Relaxed structures: Pm-3m HoMg(100) on Fm-3m Pb(100)

9 cells of HoMg(100) on 10 of Pb(100), with [001] along [01-2]; the film is strained by −1.7% and −1.7% in the plane and +2.3% along its normal. The learned potential PET-MAD placed the film on the substrate, for up to three pairs of terminations. DFT then relaxed up to 6 Å on each side of the interface, with the rest of the substrate held and the rest of the film rigid, and the same atoms of each slab alone.

The interface (36 Ho, 36 Mg and 50 Pb atoms), relaxed in r2SCAN+rVV10:
122
Lattice="3.5091 10.5272 0 -10.5272 3.5091 0 0 0 40.32" pbc="T T F"
Pb -7.02 3.505 7.151
Pb -3.511 3.505 7.151
Pb -0.002 3.505 7.151
Pb -7.02 7.014 7.151
Pb -3.511 7.014 7.151
Pb -0.002 7.014 7.151
Pb -7.02 10.523 7.151
Pb -3.511 10.523 7.151
Pb -0.002 10.523 7.151
Pb 3.507 10.523 7.151
Pb -1.76 1.749 9.52
Pb -8.778 5.258 9.52
Pb -5.269 5.258 9.52
Pb -1.76 5.258 9.52
Pb 1.749 5.258 9.52
Pb -5.269 8.767 9.52
Pb -1.76 8.767 9.52
Pb 1.749 8.767 9.52
Pb -5.269 12.276 9.52
Pb -1.76 12.276 9.52
Pb 0 0 12.084
Pb -7.018 3.509 12.084
Pb -3.509 3.509 12.084
Pb 0 3.509 12.084
Pb -7.018 7.018 12.084
Pb -3.509 7.018 12.084
Pb 0 7.018 12.084
Pb -7.018 10.527 12.084
Pb -3.509 10.527 12.084
Pb 0 10.527 12.084
Pb -5.028 1.882 14.465
Pb -1.631 8.538 14.464
Pb -5.494 8.651 14.463
Pb -5.39 12.512 14.463
Pb -1.635 1.704 14.596
Pb -1.803 5.144 14.593
Pb 1.636 5.309 14.592
Pb -8.724 5.381 14.595
Pb -5.264 5.265 14.683
Pb 1.754 8.771 14.687
Pb -3.504 10.532 16.192
Pb 0.001 3.514 17.309
Pb -3.431 4.62 17.483
Pb -7.092 5.918 17.483
Pb 1.104 6.94 17.482
Pb 2.403 10.606 17.487
Pb -2.266 7.913 17.66
Pb -6.121 9.283 17.659
Pb -0.895 11.775 17.667
Pb -4.753 13.142 17.663
Ho -3.51 10.528 19.384
Ho -2.231 2.393 19.547
Ho -5.815 3.573 19.456
Ho -9.403 4.788 19.544
Ho -1.121 5.746 19.55
Ho -4.71 6.962 19.459
Ho -8.292 8.144 19.547
Ho 0.059 9.325 19.454
Ho -7.077 11.729 19.453
Mg -2.338 8.183 21.337
Mg -5.856 9.361 21.337
Mg -1.16 11.699 21.333
Mg -4.679 12.877 21.333
Mg -3.515 4.685 21.439
Mg -7.011 5.847 21.439
Mg 1.176 7.028 21.439
Mg 2.337 10.523 21.435
Mg 0.003 3.511 21.55
Ho -3.508 10.531 23.231
Ho -2.363 2.333 23.293
Ho -5.854 3.492 23.265
Ho -9.348 4.655 23.293
Ho -1.176 5.876 23.293
Ho -4.671 7.04 23.266
Ho -8.161 8.199 23.295
Ho -0.017 9.367 23.265
Ho -6.998 11.694 23.266
Mg 0.001 3.512 25.17
Mg -3.508 4.681 25.17
Mg -7.017 5.851 25.17
Mg 1.171 7.021 25.17
Mg -2.338 8.191 25.17
Mg -5.847 9.36 25.17
Mg 2.341 10.53 25.17
Mg -1.168 11.7 25.17
Mg -4.677 12.869 25.17
Ho -2.338 2.342 27.095
Ho -5.847 3.512 27.095
Ho -9.356 4.681 27.095
Ho -1.168 5.851 27.095
Ho -4.677 7.021 27.095
Ho -8.187 8.191 27.095
Ho 0.001 9.36 27.095
Ho -3.508 10.53 27.095
Ho -7.017 11.7 27.095
Mg 0.003 3.511 29.033
Mg -3.506 4.681 29.033
Mg -7.015 5.85 29.033
Mg 1.173 7.02 29.033
Mg -2.336 8.19 29.033
Mg -5.845 9.359 29.033
Mg 2.343 10.529 29.033
Mg -1.166 11.699 29.033
Mg -4.676 12.868 29.033
Ho -2.338 2.341 31.002
Ho -5.847 3.51 31.002
Ho -9.356 4.68 31.002
Ho -1.169 5.85 31.002
Ho -4.678 7.019 31.002
Ho -8.187 8.189 31.002
Ho 0.001 9.359 31.002
Ho -3.508 10.528 31.002
Ho -7.017 11.698 31.002
Mg 0.002 3.51 33.021
Mg -3.507 4.679 33.021
Mg -7.016 5.849 33.021
Mg 1.172 7.019 33.021
Mg -2.337 8.188 33.021
Mg -5.846 9.358 33.021
Mg 2.342 10.528 33.021
Mg -1.167 11.697 33.021
Mg -4.676 12.867 33.021

The strained slab of Pm-3m HoMg(100) alone (36 Ho and 36 Mg atoms), relaxed in r2SCAN+rVV10:
72
Lattice="3.5091 10.5272 0 -10.5272 3.5091 0 0 0 26.88" pbc="T T F"
Ho -2.335 2.343 6.805
Ho -5.844 3.513 6.805
Ho -9.354 4.682 6.805
Ho -1.166 5.852 6.805
Ho -4.675 7.022 6.805
Ho -8.184 8.191 6.805
Ho 0.004 9.361 6.805
Ho -3.505 10.531 6.805
Ho -7.014 11.7 6.805
Mg 0.004 3.513 8.631
Mg -3.505 4.682 8.631
Mg -7.014 5.852 8.631
Mg 1.174 7.022 8.631
Mg -2.335 8.191 8.631
Mg -5.845 9.361 8.631
Mg 2.343 10.531 8.631
Mg -1.166 11.7 8.631
Mg -4.675 12.87 8.631
Ho -2.336 2.343 10.505
Ho -5.845 3.513 10.505
Ho -9.354 4.682 10.505
Ho -1.166 5.852 10.505
Ho -4.675 7.022 10.505
Ho -8.184 8.191 10.505
Ho 0.004 9.361 10.505
Ho -3.505 10.531 10.505
Ho -7.014 11.7 10.505
Mg 0.004 3.512 12.428
Mg -3.505 4.682 12.428
Mg -7.014 5.852 12.428
Mg 1.173 7.022 12.428
Mg -2.336 8.191 12.428
Mg -5.845 9.361 12.428
Mg 2.343 10.531 12.428
Mg -1.166 11.7 12.428
Mg -4.675 12.87 12.428
Ho -2.336 2.343 14.352
Ho -5.845 3.512 14.352
Ho -9.354 4.682 14.352
Ho -1.166 5.852 14.352
Ho -4.675 7.022 14.352
Ho -8.184 8.191 14.352
Ho 0.004 9.361 14.352
Ho -3.505 10.53 14.352
Ho -7.014 11.7 14.352
Mg 0.006 3.511 16.29
Mg -3.503 4.681 16.29
Mg -7.013 5.851 16.29
Mg 1.175 7.021 16.29
Mg -2.334 8.19 16.29
Mg -5.843 9.36 16.29
Mg 2.345 10.53 16.29
Mg -1.164 11.699 16.29
Mg -4.673 12.869 16.29
Ho -2.336 2.341 18.259
Ho -5.845 3.511 18.259
Ho -9.354 4.681 18.259
Ho -1.166 5.85 18.259
Ho -4.675 7.02 18.259
Ho -8.184 8.19 18.259
Ho 0.004 9.359 18.259
Ho -3.506 10.529 18.259
Ho -7.014 11.699 18.259
Mg 0.005 3.51 20.279
Mg -3.504 4.68 20.279
Mg -7.013 5.85 20.279
Mg 1.175 7.019 20.279
Mg -2.335 8.189 20.279
Mg -5.844 9.359 20.279
Mg 2.344 10.528 20.279
Mg -1.165 11.698 20.279
Mg -4.674 12.868 20.279

The interface (36 Ho, 36 Mg and 50 Pb atoms), relaxed in r2SCAN+rVV10:
122
Lattice="3.5091 10.5272 0 -10.5272 3.5091 0 0 0 40.32" pbc="T T F"
Pb -7.02 3.505 7.285
Pb -3.511 3.505 7.285
Pb -0.002 3.505 7.285
Pb -7.02 7.014 7.285
Pb -3.511 7.014 7.285
Pb -0.002 7.014 7.285
Pb -7.02 10.523 7.285
Pb -3.511 10.523 7.285
Pb -0.002 10.523 7.285
Pb 3.507 10.523 7.285
Pb -1.76 1.749 9.655
Pb -8.778 5.258 9.655
Pb -5.269 5.258 9.655
Pb -1.76 5.258 9.655
Pb 1.749 5.258 9.655
Pb -5.269 8.767 9.655
Pb -1.76 8.767 9.655
Pb 1.749 8.767 9.655
Pb -5.269 12.276 9.655
Pb -1.76 12.276 9.655
Pb 0 0 12.218
Pb -7.018 3.509 12.218
Pb -3.509 3.509 12.218
Pb 0 3.509 12.218
Pb -7.018 7.018 12.218
Pb -3.509 7.018 12.218
Pb 0 7.018 12.218
Pb -7.018 10.527 12.218
Pb -3.509 10.527 12.218
Pb 0 10.527 12.218
Pb -1.982 1.623 14.626
Pb -8.648 5.049 14.624
Pb -1.891 5.489 14.623
Pb -8.558 8.9 14.621
Pb -5.359 1.803 14.723
Pb -5.177 8.729 14.707
Pb -1.712 8.867 14.714
Pb -5.313 12.194 14.713
Pb -5.27 5.262 14.757
Pb 1.752 8.773 14.754
Pb -0.014 3.515 16.283
Pb -3.54 10.542 17.273
Pb -5.927 3.465 17.662
Pb -4.682 7.109 17.666
Pb -0.104 9.422 17.66
Pb -6.987 11.685 17.666
Pb -2.628 2.263 17.941
Pb -1.313 6.118 17.942
Pb -9.287 4.442 17.952
Pb -7.972 8.326 17.953
Mg -0.034 3.531 19.343
Mg -3.641 4.736 19.371
Mg -6.969 5.844 19.373
Mg 1.158 7.138 19.373
Mg -2.49 8.446 19.443
Mg -5.644 9.5 19.444
Mg 2.265 10.463 19.373
Mg -1.445 11.605 19.442
Mg -4.597 12.644 19.443
Ho -2.395 2.348 21.375
Ho -5.887 3.521 21.445
Ho -9.38 4.685 21.378
Ho -1.225 5.888 21.376
Ho -4.718 7.056 21.448
Ho -8.211 8.231 21.379
Ho -0.052 9.383 21.45
Ho -7.045 11.723 21.446
Ho -3.544 10.55 21.634
Mg -0.039 3.533 23.245
Mg -3.537 4.698 23.273
Mg -7.069 5.877 23.273
Mg 1.126 7.032 23.274
Mg -2.36 8.176 23.32
Mg -5.922 9.366 23.32
Mg 2.305 10.564 23.274
Mg -1.172 11.741 23.32
Mg -4.735 12.926 23.319
Ho -2.378 2.364 25.147
Ho -5.887 3.534 25.147
Ho -9.396 4.704 25.147
Ho -1.208 5.873 25.147
Ho -4.718 7.043 25.147
Ho -8.227 8.213 25.147
Ho -0.039 9.382 25.147
Ho -3.548 10.552 25.147
Ho -7.057 11.722 25.147
Mg -0.039 3.534 27.072
Mg -3.548 4.704 27.072
Mg -7.057 5.873 27.072
Mg 1.131 7.043 27.072
Mg -2.378 8.213 27.072
Mg -5.887 9.382 27.072
Mg 2.301 10.552 27.072
Mg -1.208 11.722 27.072
Mg -4.718 12.891 27.072
Ho -2.382 2.365 29.03
Ho -5.891 3.535 29.03
Ho -9.4 4.705 29.03
Ho -1.212 5.874 29.03
Ho -4.721 7.044 29.03
Ho -8.23 8.214 29.03
Ho -0.042 9.384 29.03
Ho -3.551 10.553 29.03
Ho -7.06 11.723 29.03
Mg -0.038 3.536 30.991
Mg -3.547 4.706 30.991
Mg -7.056 5.875 30.991
Mg 1.132 7.045 30.991
Mg -2.377 8.215 30.991
Mg -5.886 9.384 30.991
Mg 2.302 10.554 30.991
Mg -1.208 11.724 30.991
Mg -4.717 12.893 30.991
Ho -2.378 2.365 32.896
Ho -5.887 3.534 32.896
Ho -9.396 4.704 32.896
Ho -1.208 5.874 32.896
Ho -4.717 7.044 32.896
Ho -8.226 8.213 32.896
Ho -0.038 9.383 32.896
Ho -3.547 10.553 32.896
Ho -7.057 11.722 32.896

The strained slab of Pm-3m HoMg(100) alone (36 Ho and 36 Mg atoms), relaxed in r2SCAN+rVV10:
72
Lattice="3.5091 10.5272 0 -10.5272 3.5091 0 0 0 26.88" pbc="T T F"
Mg -0.048 3.532 6.615
Mg -3.555 4.704 6.617
Mg -7.062 5.873 6.616
Mg 1.127 7.054 6.619
Mg -2.382 8.221 6.619
Mg -5.892 9.39 6.619
Mg 2.293 10.551 6.622
Mg -1.215 11.722 6.622
Mg -4.725 12.891 6.621
Ho -2.384 2.368 8.668
Ho -5.894 3.537 8.668
Ho -9.402 4.709 8.667
Ho -1.215 5.875 8.664
Ho -4.723 7.045 8.665
Ho -8.234 8.214 8.664
Ho -0.046 9.384 8.672
Ho -3.554 10.554 8.672
Ho -7.063 11.723 8.672
Mg -0.045 3.538 10.617
Mg -3.554 4.707 10.617
Mg -7.063 5.877 10.617
Mg 1.124 7.044 10.618
Mg -2.385 8.213 10.618
Mg -5.895 9.382 10.618
Mg 2.295 10.556 10.618
Mg -1.214 11.726 10.619
Mg -4.724 12.896 10.619
Ho -2.385 2.367 12.54
Ho -5.894 3.537 12.54
Ho -9.403 4.706 12.54
Ho -1.215 5.876 12.54
Ho -4.724 7.046 12.54
Ho -8.234 8.215 12.54
Ho -0.046 9.385 12.54
Ho -3.555 10.555 12.54
Ho -7.064 11.725 12.54
Mg -0.046 3.537 14.465
Mg -3.555 4.706 14.465
Mg -7.064 5.876 14.465
Mg 1.124 7.046 14.465
Mg -2.385 8.215 14.465
Mg -5.894 9.385 14.465
Mg 2.294 10.555 14.465
Mg -1.215 11.725 14.465
Mg -4.724 12.894 14.465
Ho -2.389 2.368 16.423
Ho -5.898 3.538 16.423
Ho -9.407 4.707 16.423
Ho -1.219 5.877 16.423
Ho -4.728 7.047 16.423
Ho -8.237 8.217 16.423
Ho -0.049 9.386 16.423
Ho -3.558 10.556 16.423
Ho -7.067 11.726 16.423
Mg -0.045 3.539 18.384
Mg -3.554 4.708 18.384
Mg -7.063 5.878 18.384
Mg 1.125 7.048 18.384
Mg -2.384 8.217 18.384
Mg -5.893 9.387 18.384
Mg 2.295 10.557 18.384
Mg -1.214 11.727 18.384
Mg -4.723 12.896 18.384
Ho -2.385 2.368 20.289
Ho -5.894 3.537 20.289
Ho -9.403 4.707 20.289
Ho -1.215 5.877 20.289
Ho -4.724 7.046 20.289
Ho -8.233 8.216 20.289
Ho -0.045 9.386 20.289
Ho -3.554 10.555 20.289
Ho -7.063 11.725 20.289
